Relaxed point defects in GaAl3Te5 (R32)

Each is one defect in a periodic cell, named by the atoms that it adds and removes. Nearby atoms may have rearranged, and its site needn't be the most stable one. Unless it was free, the lattice is the bulk crystal's, which may come from another functional.

Ga in place of one Te atom (Al24Ga9Te39, charge -2, atomic moments summing to 0.4 μB), relaxed in r2SCAN+rVV10:
72
Lattice="7.322 -4.2273 11.907 -7.322 -4.2273 11.907 0 -8.4547 -11.907" pbc="T T T"
Ga 0.002 -8.496 -11.672
Al 1.955 -9.938 -7.217
Al -2.279 -9.408 -7.209
Al 0.299 -6.054 -7.226
Te 0.001 -8.472 -6.108
Te 1.274 -10.709 -2.971
Te -2.573 -8.468 -3.021
Te 1.295 -6.241 -3.004
Te 5.516 -11.147 -2.2
Te -0.484 -2.416 -2.207
Al -4.39 -9.503 -1.486
Al 1.308 -4.143 -1.476
Al 3.091 -11.757 -1.433
Te 4.223 -7.329 -0.02
Te -1.083 -12.672 0.051
Te 0.013 -8.471 0.069
Te 2.928 -10.97 1.076
Te -3.629 -9.734 1.063
Te 0.757 -4.63 1.085
Al -2.191 -7.503 1.202
Al 1.915 -7.006 1.195
Al 0.23 -10.814 1.606
Te -1.857 -1.661 2.197
Ga 5.404 -7.444 2.931
Ga -1.572 -12.871 3.11
Te 2.291 -7.699 3.7
Te -1.831 -6.799 3.706
Ga -0.65 -10.601 3.945
Al 1.069 -12.36 4.402
Al -4.208 -7.536 4.469
Al 2.936 -5.29 4.475
Te 3.664 -11.406 4.836
Te -4.373 -10.187 4.819
Te 0.727 -3.829 4.852
Ga -0.112 -8.607 5.603
Te -3.082 -13.878 5.947
Te 6.18 -8.48 5.938
Te -3.077 -3.115 5.974
Te 0.74 -13.16 7.048
Te -4.363 -6.786 7.031
Te 3.66 -5.551 7.035
Al 2.905 -11.672 7.361
Al -4.194 -9.442 7.378
Al 1.292 -4.357 7.412
Te -1.796 -10.109 8.11
Te 2.246 -9.254 8.105
Te -0.496 -6.065 8.178
Ga -3.563 -12.776 8.881
Ga 5.392 -9.502 8.925
Ga -1.801 -3.302 9.051
Te -5.007 -3.478 9.743
Al 1.93 -9.917 10.612
Al -2.22 -9.428 10.606
Al 0.278 -6.028 10.68
Te 0.715 -12.271 10.79
Te -3.635 -7.187 10.778
Te 2.924 -5.949 10.823
Te -0.006 -8.476 11.785
Te 4.194 -9.588 11.904
Al 1.326 -12.789 13.322
Al -4.325 -7.412 13.35
Al 3.051 -5.142 13.373
Te -0.469 -14.525 14.068
Te -4.999 -5.011 14.098
Te 1.25 -10.73 14.897
Te -2.54 -8.445 14.914
Ga 3.603 -8.375 14.929
Te 1.282 -6.204 14.919
Te 0.029 -8.497 17.985
Al 0.308 -10.912 19.11
Al -2.219 -7.557 19.112
Al 1.959 -7.005 19.142

Al in place of one Ga atom (Al25Ga7Te40, charge +2), relaxed in r2SCAN+rVV10:
72
Lattice="7.322 -4.2273 11.907 -7.322 -4.2273 11.907 0 -8.4547 -11.907" pbc="T T T"
Ga -0.008 -8.495 -11.639
Al 1.902 -9.841 -7.257
Al 0.293 -6.044 -7.259
Al -2.264 -9.421 -7.209
Te -0.029 -8.438 -6.105
Te 1.304 -6.426 -3.096
Ga -1.942 -11.616 -2.999
Te -2.559 -8.464 -3.006
Al 3.64 -8.471 -2.978
Te 1.327 -10.458 -2.868
Te -0.473 -2.53 -2.209
Al -4.375 -9.503 -1.469
Al 1.313 -4.288 -1.491
Al 3.082 -11.665 -1.365
Te 4.091 -7.498 -0.178
Te -0.016 -8.482 0.127
Te -3.638 -9.745 1.08
Te 0.742 -4.715 1.078
Te 2.949 -10.973 1.182
Al -2.254 -7.495 1.217
Al 0.292 -10.875 1.293
Al 1.903 -7.076 1.304
Te -1.803 -1.688 2.211
Ga -1.759 -13.626 2.934
Ga 5.544 -7.525 2.993
Ga -3.627 -4.236 2.974
Te -1.81 -6.804 3.708
Te -0.501 -10.829 3.794
Te 2.379 -7.649 3.826
Al 1.305 -12.578 4.518
Al -4.214 -7.516 4.461
Al 2.962 -5.193 4.522
Te -4.379 -10.171 4.761
Te 3.67 -11.396 4.859
Te 0.739 -3.751 4.864
Ga 0.025 -8.4 5.656
Te 6.196 -8.445 5.889
Te -3.082 -3.122 5.964
Te -3.226 -13.642 6.124
Te -4.346 -6.835 7.038
Te 0.743 -13.125 7.056
Te 3.691 -5.4 7.09
Al -4.244 -9.481 7.308
Al 2.928 -11.623 7.411
Al 1.352 -4.151 7.427
Te 2.249 -9.204 8.114
Te -0.43 -5.915 8.148
Te -1.964 -10.498 8.21
Ga 5.336 -9.496 8.903
Te -1.942 -14.916 9.648
Te -4.966 -3.481 9.734
Al 1.954 -9.921 10.612
Al 0.304 -6.034 10.649
Al -2.226 -9.504 10.666
Te -3.658 -7.29 10.75
Te 0.738 -12.262 10.792
Te 2.962 -5.855 10.806
Te 0 -8.482 11.75
Te 4.228 -9.568 11.877
Te -1.129 -4.249 11.95
Al 1.327 -12.774 13.33
Al -4.378 -7.469 13.322
Al 3.126 -5.176 13.381
Te -0.479 -14.517 14.048
Te -4.983 -5.018 14.04
Te -2.531 -8.476 14.842
Te 1.252 -10.69 14.888
Te 1.278 -6.217 14.884
Te 0.016 -8.439 18.014
Al 0.309 -10.893 19.113
Al -2.209 -7.41 19.088
Al 1.976 -7.001 19.148

Al in place of one Te atom (Al25Ga8Te39, charge +1), relaxed in r2SCAN+rVV10:
72
Lattice="7.322 -4.2273 11.907 -7.322 -4.2273 11.907 0 -8.4547 -11.907" pbc="T T T"
Al 1.859 -9.911 -7.244
Al -2.308 -9.324 -7.235
Al 0.284 -6.066 -7.224
Te -0.056 -8.46 -6.051
Al -2.82 -9.493 -3.433
Te 1.459 -10.538 -3.01
Te 1.424 -6.276 -2.998
Ga -1.762 -5.458 -3.024
Ga -1.184 -11.307 -2.462
Al -4.467 -9.735 -1.498
Al 1.302 -4.155 -1.502
Al 3.154 -11.723 -1.422
Te -1.069 -12.532 0.027
Te -0.029 -8.47 0.066
Te -3.129 -5.384 0.083
Te 0.697 -4.662 1.046
Te 2.988 -10.957 1.106
Te -3.678 -9.816 1.091
Al -2.278 -7.582 1.24
Al 1.936 -6.982 1.16
Al 0.357 -10.756 1.395
Te 6.812 -10.301 2.179
Te -1.877 -1.757 2.255
Ga 5.491 -7.51 2.995
Ga -3.635 -4.333 3.021
Ga -2.061 -13.734 3.065
Te 2.338 -7.645 3.671
Te -1.803 -6.913 3.733
Te -0.492 -10.814 3.877
Al -4.235 -7.554 4.478
Al 2.906 -5.226 4.453
Al 1.324 -12.572 4.587
Te 3.654 -11.299 4.735
Te -4.395 -10.192 4.845
Te 0.657 -3.815 4.827
Ga 0.113 -8.426 5.677
Te -3.148 -13.84 5.913
Te 6.168 -8.519 5.986
Te -3.145 -2.798 6.341
Te -4.404 -6.739 7.009
Te 3.598 -5.543 7.019
Te 0.83 -13.002 7.149
Al 3.312 -11.701 7.382
Al -4.146 -9.377 7.367
Al 1.324 -4.215 7.362
Te -1.714 -9.946 8.103
Te 2.49 -9.296 8.17
Te -0.748 -5.496 8.319
Ga -3.346 -12.499 8.96
Te 6.66 -6.844 9.631
Te -1.785 -15.35 9.664
Te -5.272 -3.721 9.866
Al 1.96 -9.978 10.631
Al -2.225 -9.37 10.609
Al 0.3 -5.991 10.7
Te 0.709 -12.301 10.818
Te -3.67 -7.153 10.787
Te 2.928 -5.899 10.819
Te 0.023 -8.434 11.736
Ga 7.131 -4.295 11.841
Te -3.051 -11.518 11.909
Al 1.303 -12.818 13.34
Al -4.434 -7.408 13.325
Al 3.092 -5.163 13.4
Te -5.134 -5.002 14.068
Te -2.577 -8.44 14.821
Te 1.238 -10.735 14.901
Te 1.24 -6.18 14.904
Te -0.028 -8.457 17.942
Al 0.269 -10.888 19.079
Al -2.268 -7.541 19.073
Al 1.737 -7.006 19.346

Al in place of one Te atom (Al25Ga8Te39, charge +3), relaxed in r2SCAN+rVV10:
72
Lattice="7.322 -4.2273 11.907 -7.322 -4.2273 11.907 0 -8.4547 -11.907" pbc="T T T"
Ga -0.034 -8.426 -11.561
Al -2.216 -9.296 -7.303
Al 1.851 -9.956 -7.19
Al 0.313 -6.083 -7.177
Te -0.047 -8.484 -6.002
Al -2.933 -10.382 -3.461
Ga -1.673 -5.378 -3.065
Te 1.449 -10.574 -2.962
Te 1.456 -6.258 -3.024
Ga -1.007 -11.517 -2.332
Al -4.64 -9.316 -1.652
Al 1.317 -4.134 -1.521
Al 3.208 -11.719 -1.361
Te 0.012 -8.44 0.03
Te -1.03 -12.554 0.134
Te -3.684 -9.729 0.818
Te 0.681 -4.63 1.03
Te 3.033 -10.923 1.18
Al -2.229 -7.532 1.184
Al 1.943 -6.937 1.168
Al 0.404 -10.687 1.408
Te -5.055 -13.43 2.247
Te 6.813 -10.261 2.222
Te -1.804 -1.65 2.168
Ga -3.599 -4.434 2.884
Ga 5.472 -7.421 2.989
Ga -2.05 -13.773 3.185
Te 2.386 -7.665 3.653
Te -1.796 -6.913 3.688
Te -0.482 -10.72 3.867
Al -4.213 -7.57 4.462
Al 2.894 -5.241 4.472
Al 1.279 -12.511 4.574
Te -4.367 -10.205 4.806
Te 0.63 -3.847 4.847
Te 3.646 -11.412 5.126
Ga 0.157 -8.374 5.672
Te -3.191 -13.895 5.991
Te 6.172 -8.523 5.966
Te -3.217 -2.912 6
Te -4.386 -6.723 6.976
Te 3.573 -5.609 7.041
Te 0.528 -13.096 7.065
Al -4.114 -9.363 7.338
Al 1.329 -4.258 7.375
Al 2.922 -11.997 7.709
Te -1.684 -9.881 8.11
Te 2.429 -9.451 8.223
Te -0.715 -5.573 8.369
Ga -3.282 -12.454 8.987
Te -5.026 -3.387 9.524
Te 6.736 -6.757 9.62
Te -1.737 -15.401 9.691
Al -2.239 -9.282 10.607
Al 1.881 -9.876 10.722
Te 0.527 -12.18 10.815
Te -3.693 -7.069 10.781
Al 0.338 -5.995 10.764
Te 2.956 -5.898 10.833
Te -0.027 -8.381 11.847
Te -3.045 -11.437 11.911
Te 4.21 -9.582 11.929
Al 1.292 -12.799 13.311
Al -4.451 -7.387 13.313
Al 3.108 -5.13 13.395
Te -2.611 -8.414 14.832
Te 1.292 -10.715 14.87
Te 1.276 -6.137 14.917
Te -0.156 -8.569 17.824
Al 1.618 -7.01 18.938
Al 0.295 -10.925 19.064
Al -2.296 -7.605 19.124

Al in place of one Te atom (Al25Ga8Te39, charge -1), relaxed in r2SCAN+rVV10:
72
Lattice="7.322 -4.2273 11.907 -7.322 -4.2273 11.907 0 -8.4547 -11.907" pbc="T T T"
Ga -0.023 -8.51 -11.73
Al 1.961 -9.967 -7.239
Al -2.251 -9.42 -7.201
Al 0.315 -6.084 -7.228
Te 0.027 -8.499 -6.095
Te 1.254 -10.733 -2.964
Te -2.559 -8.486 -3.003
Te 1.286 -6.241 -3.008
Te 5.519 -11.16 -2.245
Al 3.104 -11.766 -1.462
Al -4.395 -9.497 -1.47
Al 1.292 -4.145 -1.473
Te -1.084 -12.674 0.048
Te -0.005 -8.431 0.018
Te 4.211 -7.341 -0.036
Te 2.955 -10.967 1.057
Te -3.631 -9.749 1.075
Te 0.723 -4.65 1.079
Al -2.213 -7.512 1.216
Al 1.916 -7.005 1.193
Al 0.282 -10.739 1.45
Te -1.873 -1.685 2.203
Ga -1.113 -12.685 2.931
Ga 5.384 -7.498 2.943
Te 2.204 -7.748 3.699
Te -1.841 -6.801 3.721
Al -0.523 -10.398 3.956
Al 1.177 -12.328 4.479
Al -4.23 -7.535 4.471
Al 2.866 -5.338 4.478
Te -4.356 -10.187 4.833
Te 3.72 -11.392 4.869
Te 0.682 -3.84 4.856
Te -3.061 -13.906 5.887
Te 6.216 -8.49 5.943
Ga -0.138 -8.511 6.01
Te -3.106 -3.11 5.984
Te -4.37 -6.786 7.027
Te 3.635 -5.595 7.024
Te 0.736 -13.132 7.068
Al 2.927 -11.677 7.386
Al -4.204 -9.43 7.384
Al 1.29 -4.363 7.4
Te -1.805 -10.121 8.128
Te 2.251 -9.254 8.123
Te -0.519 -6.058 8.183
Ga -3.596 -12.823 8.818
Ga 5.456 -9.478 8.899
Ga -1.914 -3.255 8.945
Te 6.812 -6.648 9.707
Te -5.022 -3.47 9.745
Al 1.914 -9.928 10.635
Al -2.24 -9.421 10.628
Al 0.285 -6.061 10.675
Te 0.703 -12.28 10.803
Te -3.658 -7.188 10.8
Te 2.923 -5.953 10.833
Te -0.019 -8.478 11.806
Te 4.19 -9.596 11.905
Al 1.322 -12.793 13.336
Al -4.378 -7.422 13.364
Al 3.054 -5.139 13.378
Te -0.459 -14.537 14.074
Te -5.013 -5.014 14.086
Te 1.216 -10.733 14.91
Te -2.608 -8.5 14.911
Ga 3.613 -8.47 14.877
Te 1.255 -6.165 14.956
Te 0.013 -8.497 17.967
Al 0.305 -10.896 19.12
Al -2.255 -7.582 19.072
Al 1.922 -7.005 19.143

Al in place of one Te atom (Al25Ga8Te39, charge -3), relaxed in r2SCAN+rVV10:
72
Lattice="7.322 -4.2273 11.907 -7.322 -4.2273 11.907 0 -8.4547 -11.907" pbc="T T T"
Al 0.247 -6.076 -7.174
Te 0.032 -8.466 -6.066
Ga 3.678 -8.623 -3.069
Te -2.557 -8.467 -3.006
Te 1.269 -6.222 -2.976
Te 1.249 -10.625 -2.873
Te -4.98 -11.878 -2.241
Te 5.506 -11.126 -2.173
Al 3.072 -11.732 -1.45
Al -4.378 -9.473 -1.474
Al 1.251 -4.129 -1.432
Te -1.152 -12.654 0.002
Te 4.175 -7.313 -0.031
Te -0.014 -8.44 0.146
Ga -7.178 -12.626 0.292
Te 2.927 -10.956 1.116
Te -3.674 -9.734 1.098
Te 0.7 -4.636 1.128
Al 0.281 -10.86 1.293
Al -2.246 -7.506 1.276
Al 1.929 -6.983 1.309
Te -4.996 -13.435 2.32
Ga 5.319 -7.311 2.933
Ga -1.848 -13.695 2.989
Ga -3.597 -4.216 2.955
Te -0.505 -10.86 3.786
Te 2.432 -7.661 3.757
Te -1.786 -6.877 3.774
Al 2.616 -5.026 4.433
Al 1.408 -12.503 4.518
Al -4.198 -7.504 4.543
Al -1.218 -1.95 4.483
Al 0.405 -3.878 4.744
Te 3.726 -11.395 4.83
Te -4.415 -10.145 4.873
Al 1.92 -1.813 4.864
Te 6.161 -8.413 5.927
Te -3.132 -3.214 5.919
Te -3.031 -13.789 5.961
Ga 0.089 -8.356 6.107
Te 3.53 -5.385 6.966
Te 0.731 -13.062 7.052
Te -4.399 -6.758 7.097
Al 1.125 -4.079 7.148
Al 2.998 -11.641 7.291
Al -4.222 -9.403 7.424
Te -1.801 -10.025 8.151
Te 2.32 -9.234 8.156
Te -0.499 -6.009 8.187
Ga 5.499 -9.438 8.844
Ga -1.89 -3.235 8.799
Te 6.794 -6.611 9.716
Al 1.915 -9.902 10.643
Al -2.26 -9.385 10.658
Al 0.253 -6.032 10.651
Te 0.717 -12.257 10.829
Te -3.696 -7.163 10.83
Te 2.885 -5.915 10.808
Te -0.019 -8.458 11.817
Te 4.214 -9.623 11.878
Al 1.299 -12.74 13.39
Al -4.421 -7.369 13.41
Al 3.094 -5.136 13.361
Te 5.539 -5.863 13.832
Te -0.497 -14.468 14.116
Te 1.308 -10.656 14.946
Te -2.593 -8.461 14.864
Te 1.306 -6.191 14.901
Te -0.014 -8.448 17.997
Al 0.271 -10.858 19.128
Al -2.265 -7.497 19.114
Al 1.946 -6.948 19.068

Al in place of one Te atom (Al25Ga8Te39, charge +2, atomic moments summing to 0.4 μB), relaxed in r2SCAN+rVV10:
72
Lattice="7.322 -4.2273 11.907 -7.322 -4.2273 11.907 0 -8.4547 -11.907" pbc="T T T"
Ga 0.009 -8.382 -11.587
Al -2.235 -9.346 -7.338
Al 1.872 -9.95 -7.165
Al 0.293 -6.1 -7.151
Te -0.065 -8.512 -6.005
Al -2.903 -10.198 -3.646
Ga -1.718 -5.423 -3.071
Te 1.467 -10.57 -2.967
Te 1.442 -6.274 -3.004
Te -4.887 -11.726 -2.393
Ga -1.077 -11.453 -2.429
Al -4.607 -9.155 -1.599
Al 1.296 -4.148 -1.502
Al 3.211 -11.723 -1.372
Te -0.034 -8.445 0.045
Te -1.073 -12.513 0.068
Te -3.747 -9.733 0.921
Te 0.656 -4.625 1.053
Te 3.002 -10.924 1.159
Al -2.277 -7.562 1.225
Al 1.89 -6.944 1.189
Al 0.373 -10.704 1.395
Te -1.786 -1.632 2.107
Te -5.056 -13.435 2.263
Te 6.789 -10.269 2.257
Ga -3.623 -4.407 2.815
Ga 5.465 -7.429 2.989
Ga -2.029 -13.753 3.153
Te 2.376 -7.665 3.672
Te -1.813 -6.888 3.714
Te -0.484 -10.75 3.869
Al -4.223 -7.555 4.495
Al 2.911 -5.243 4.479
Al 1.317 -12.512 4.583
Te -4.384 -10.196 4.834
Te 0.657 -3.845 4.853
Te 3.682 -11.422 5.038
Ga 0.147 -8.406 5.678
Te -3.159 -3.045 5.873
Te -3.149 -13.882 5.982
Te 6.166 -8.519 5.973
Te -4.391 -6.741 7.023
Te 3.592 -5.594 7.045
Te 0.655 -13.098 7.086
Al -4.122 -9.38 7.368
Al 1.338 -4.254 7.387
Al 3.124 -12.081 7.739
Te -1.693 -9.903 8.135
Te 2.453 -9.523 8.185
Te -0.722 -5.56 8.343
Ga -3.287 -12.477 9
Te 6.704 -6.79 9.636
Te -1.718 -15.404 9.708
Al -2.25 -9.292 10.63
Al 1.842 -9.942 10.673
Al 0.308 -5.971 10.747
Te -3.715 -7.08 10.796
Te 2.928 -5.899 10.83
Te 0.426 -12.182 10.911
Te -0.023 -8.369 11.814
Te -3.104 -11.436 11.932
Te 4.179 -9.661 11.873
Al -4.461 -7.394 13.332
Al 1.251 -12.771 13.361
Al 3.108 -5.127 13.388
Te -2.603 -8.417 14.833
Te 1.276 -10.688 14.92
Te 1.266 -6.128 14.9
Te -0.116 -8.553 17.877
Al 1.739 -7.01 18.93
Al 0.287 -10.928 19.088
Al -2.267 -7.588 19.138

Al in place of one Te atom (Al25Ga8Te39, charge -2, atomic moments summing to 0.4 μB), loosely relaxed in r2SCAN+rVV10:
72
Lattice="7.322 -4.2273 11.907 -7.322 -4.2273 11.907 0 -8.4547 -11.907" pbc="T T T"
Ga -0.002 -8.506 -11.664
Al 1.949 -9.95 -7.226
Al -2.275 -9.415 -7.203
Al 0.296 -6.061 -7.224
Te 0.007 -8.481 -6.103
Te 1.285 -10.704 -2.976
Te -2.581 -8.461 -3.022
Te 1.296 -6.241 -3.01
Te 5.515 -11.154 -2.211
Te -0.488 -2.418 -2.212
Al -4.396 -9.504 -1.491
Al 1.309 -4.142 -1.483
Al 3.093 -11.76 -1.435
Te 0.009 -8.465 0.047
Te 4.216 -7.331 -0.038
Te -1.09 -12.67 0.065
Te 2.929 -10.974 1.076
Te -3.633 -9.73 1.057
Te 0.755 -4.63 1.077
Al -2.192 -7.501 1.196
Al 1.912 -7.008 1.185
Al 0.231 -10.806 1.588
Te -1.857 -1.67 2.203
Ga 5.393 -7.447 2.916
Ga -1.546 -12.818 3.121
Te 2.286 -7.7 3.691
Te -1.826 -6.802 3.702
Al -0.624 -10.544 3.985
Al 1.081 -12.386 4.402
Al -4.207 -7.537 4.458
Al 2.929 -5.294 4.465
Te 3.667 -11.414 4.838
Te -4.374 -10.187 4.823
Te 0.719 -3.839 4.858
Ga -0.075 -8.527 5.689
Te -3.085 -13.902 5.932
Te 6.18 -8.482 5.937
Te -3.07 -3.118 5.984
Te 0.739 -13.168 7.049
Te -4.364 -6.786 7.018
Te 3.651 -5.565 7.025
Al 2.897 -11.668 7.361
Al -4.19 -9.438 7.379
Al 1.291 -4.361 7.417
Te -1.785 -10.094 8.1
Te 2.238 -9.248 8.103
Te -0.513 -6.045 8.207
Ga -3.557 -12.8 8.846
Ga 5.402 -9.502 8.924
Ga -1.794 -3.283 9.069
Te -5.002 -3.484 9.745
Al 1.925 -9.916 10.613
Al -2.22 -9.427 10.6
Al 0.277 -6.022 10.703
Te 0.711 -12.272 10.794
Te -3.636 -7.188 10.782
Te 2.924 -5.952 10.822
Te -0.01 -8.478 11.79
Te 4.186 -9.585 11.905
Al 1.321 -12.793 13.325
Al -4.329 -7.414 13.351
Al 3.054 -5.149 13.374
Te -0.471 -14.533 14.069
Te -5.007 -5.014 14.094
Te 1.242 -10.732 14.896
Te -2.541 -8.443 14.912
Ga 3.599 -8.386 14.935
Te 1.284 -6.221 14.914
Te 0.03 -8.5 17.978
Al 0.308 -10.914 19.106
Al -2.222 -7.574 19.105
Al 1.961 -7.011 19.144

Te in place of one Ga atom (Al24Ga7Te41, charge +1), relaxed in r2SCAN+rVV10:
72
Lattice="7.322 -4.2273 11.907 -7.322 -4.2273 11.907 0 -8.4547 -11.907" pbc="T T T"
Ga -0.078 -8.465 -11.621
Al 1.9 -9.938 -7.227
Al -2.273 -9.413 -7.218
Al 0.331 -6.083 -7.23
Te -0.028 -8.474 -6.093
Te 1.095 -10.785 -3.056
Te -2.555 -8.558 -3.039
Te 1.422 -6.298 -3.013
Ga -1.877 -5.376 -2.913
Te -5.152 -11.878 -2.167
Te 5.401 -10.94 -2.179
Te 3.558 -8.509 -2.241
Al 2.954 -11.662 -1.475
Al -4.397 -9.498 -1.476
Al 1.337 -4.139 -1.498
Te -3.058 -5.357 -0.004
Te 0.04 -8.455 0.083
Te 0.742 -4.657 1.04
Te 2.926 -10.987 1.095
Te -3.624 -9.738 1.066
Al -2.192 -7.509 1.245
Al 0.284 -10.867 1.27
Al 1.928 -7.006 1.287
Te -5.048 -13.438 2.172
Te -1.843 -1.679 2.196
Ga -1.853 -13.67 2.978
Ga -3.617 -4.239 3.005
Ga 5.599 -7.572 3.156
Te -0.529 -10.842 3.76
Te 2.39 -7.689 3.752
Te -1.775 -6.865 3.754
Al 2.962 -5.24 4.439
Al 1.273 -12.574 4.488
Al -4.201 -7.512 4.47
Te 3.651 -11.397 4.833
Te -4.356 -10.162 4.81
Te 0.704 -3.846 4.762
Te -3.137 -3.104 5.946
Te -3.182 -13.74 5.964
Te 6.215 -8.521 5.967
Ga 0.083 -8.408 6.008
Te 0.697 -13.086 7.041
Te -4.405 -6.756 7.017
Te 3.673 -5.476 7.007
Al -4.102 -9.399 7.342
Al 1.235 -4.399 7.316
Al 2.939 -11.673 7.391
Te -1.679 -9.956 8.065
Te 2.414 -9.22 8.149
Te -0.503 -6.149 8.101
Ga -1.987 -3.38 8.924
Te 6.793 -6.709 9.686
Al -2.092 -9.218 10.518
Al 1.983 -9.889 10.645
Al 0.325 -6.006 10.598
Te 0.74 -12.218 10.788
Te -3.658 -7.095 10.75
Te 2.953 -5.874 10.764
Te 0.074 -8.396 11.793
Te -1.122 -4.245 11.912
Te -2.95 -11.359 11.974
Al 1.349 -12.752 13.321
Al -4.392 -7.385 13.297
Al 3.082 -5.181 13.333
Te -0.47 -14.482 14.073
Te -2.55 -8.503 14.736
Te 1.255 -10.69 14.903
Te 1.268 -6.227 14.875
Te -0.06 -8.43 17.995
Al 0.275 -10.858 19.103
Al -2.308 -7.421 19.069
Al 1.904 -6.983 19.128

Te in place of one Ga atom (Al24Ga7Te41, charge +3), relaxed in r2SCAN+rVV10:
72
Lattice="7.322 -4.2273 11.907 -7.322 -4.2273 11.907 0 -8.4547 -11.907" pbc="T T T"
Al -2.252 -9.415 -7.265
Al 0.256 -5.997 -7.257
Al 1.978 -9.896 -7.236
Te -0.005 -8.439 -6.182
Te 1.14 -10.629 -2.975
Te -2.476 -8.393 -3.015
Te 1.258 -6.312 -3.002
Te -4.789 -11.908 -2.116
Te 5.421 -10.931 -2.097
Te -0.578 -2.506 -2.112
Al 2.965 -11.696 -1.429
Al -4.296 -9.396 -1.437
Al 1.308 -4.225 -1.431
Te 4.231 -7.348 0
Te -3.074 -5.325 -0.005
Te -7.294 -12.636 0.07
Te -0.014 -8.463 0.146
Te 2.878 -11.008 1.134
Te -3.674 -9.692 1.131
Te 0.771 -4.669 1.134
Al 0.236 -10.87 1.298
Al -2.234 -7.468 1.271
Al 1.945 -7.033 1.277
Ga -1.808 -13.682 2.889
Ga 5.369 -7.458 2.917
Ga -3.521 -4.243 2.979
Te -0.64 -10.98 3.782
Te 2.431 -7.69 3.784
Te -1.825 -6.764 3.771
Al 1.261 -12.632 4.527
Al -4.24 -7.471 4.516
Al 2.99 -5.244 4.537
Te 3.629 -11.416 4.819
Te -4.426 -10.124 4.813
Te 0.759 -3.793 4.812
Te 6.156 -8.409 5.921
Te -3.058 -13.779 5.954
Ga -0.007 -8.466 5.964
Te -3.058 -3.109 5.96
Te 0.758 -13.122 7.093
Te -4.386 -6.791 7.087
Te 3.663 -5.478 7.1
Al 2.966 -11.64 7.394
Al -4.247 -9.448 7.385
Al 1.29 -4.27 7.379
Te -1.85 -10.232 8.116
Te 2.356 -9.196 8.125
Te -0.553 -5.981 8.105
Ga 5.415 -9.392 8.903
Ga -3.604 -12.657 8.971
Ga -1.835 -3.298 8.981
Al 1.967 -9.887 10.632
Al -2.212 -9.452 10.603
Al 0.253 -6.064 10.612
Te 0.757 -12.24 10.772
Te -3.65 -7.23 10.773
Te 2.888 -5.898 10.774
Te -0.005 -8.467 11.761
Te -1.157 -4.242 11.903
Al 1.325 -12.63 13.336
Al -4.271 -7.536 13.334
Al 2.995 -5.208 13.33
Te -0.635 -14.282 14.027
Te 5.44 -5.983 14.009
Te -4.802 -5.019 14.028
Te 1.288 -10.559 14.927
Te -2.428 -8.578 14.892
Te 1.209 -6.291 14.902
Te 0.015 -8.451 18.085
Al 0.29 -10.884 19.175
Al -2.227 -7.475 19.167
Al 1.993 -7.003 19.164

Te in place of one Ga atom (Al24Ga7Te41, charge -1), loosely relaxed in r2SCAN+rVV10:
72
Lattice="7.322 -4.2273 11.907 -7.322 -4.2273 11.907 0 -8.4547 -11.907" pbc="T T T"
Al -2.215 -9.406 -7.244
Al 0.302 -6.092 -7.237
Al 1.973 -9.97 -7.147
Te 0.008 -8.48 -6.056
Te 1.123 -6.015 -3.072
Te 1.2 -10.853 -3.03
Te -2.553 -8.447 -3.005
Te -4.932 -11.874 -2.246
Te 3.188 -8.672 -2.029
Al -4.393 -9.444 -1.47
Al 1.266 -4.041 -1.461
Al 3.301 -11.28 -1.446
Te -1.106 -12.675 0.005
Te 0.001 -8.425 0.068
Te -3.65 -9.752 1.071
Te 0.69 -4.586 1.084
Te 2.98 -10.999 1.193
Al 0.336 -10.846 1.235
Al -2.224 -7.515 1.249
Al 1.876 -6.947 1.263
Te -1.796 -1.651 2.177
Te -5.026 -13.433 2.272
Ga -1.903 -13.755 3.049
Ga -3.577 -4.177 3.005
Ga 5.536 -7.598 3.083
Te -0.507 -10.861 3.732
Te 2.288 -7.687 3.73
Te -1.809 -6.885 3.761
Al 2.959 -5.287 4.449
Al 1.294 -12.59 4.457
Al -4.238 -7.505 4.475
Te 3.67 -11.406 4.85
Te 0.729 -3.857 4.807
Te -4.389 -10.149 4.856
Te 6.188 -8.486 5.917
Te -3.07 -3.084 5.945
Te -3.099 -13.879 6.034
Ga -0.053 -8.454 6.074
Te 0.709 -13.128 7.01
Te -4.39 -6.725 7.02
Te 3.714 -5.599 6.983
Al 1.331 -4.452 7.332
Al 2.918 -11.673 7.385
Al -4.233 -9.374 7.408
Te -1.836 -10.05 8.122
Te 2.227 -9.263 8.13
Te -0.5 -6.118 8.128
Ga 5.363 -9.395 8.932
Ga -1.824 -3.271 8.918
Te -1.512 -15.545 9.677
Te 6.763 -6.592 9.704
Al -2.195 -9.223 10.548
Al 0.385 -5.957 10.616
Al 1.916 -9.906 10.655
Te 0.685 -12.257 10.795
Te -3.696 -7.051 10.799
Te 2.981 -5.767 10.754
Ga -7.201 -4.359 11.626
Te 0.021 -8.379 11.766
Te 4.202 -9.591 11.911
Te -3.055 -11.343 11.958
Al 1.305 -12.794 13.333
Al 3.122 -5.192 13.314
Al -4.413 -7.364 13.359
Te -0.473 -14.544 14.069
Te -2.564 -8.527 14.76
Te 1.235 -10.705 14.872
Te 1.307 -6.249 14.857
Te 0.012 -8.494 17.909
Al 0.291 -10.881 19.11
Al -2.195 -7.577 19.126
Al 1.935 -7.011 19.054
